Relaxed crystal structures

Fe2Al3Si (Fd-3m), relaxed in BEEF-vdW:
{"group": "Fd-3m", "origin": 2, "cell": {"a": 10.75}, "sites": [["Fe", "32e", 0.2148, 0.2148, 0.2148], ["Al", "48f", 0.4243, 0.125, 0.125], ["Si", "16c", 0, 0, 0]]}
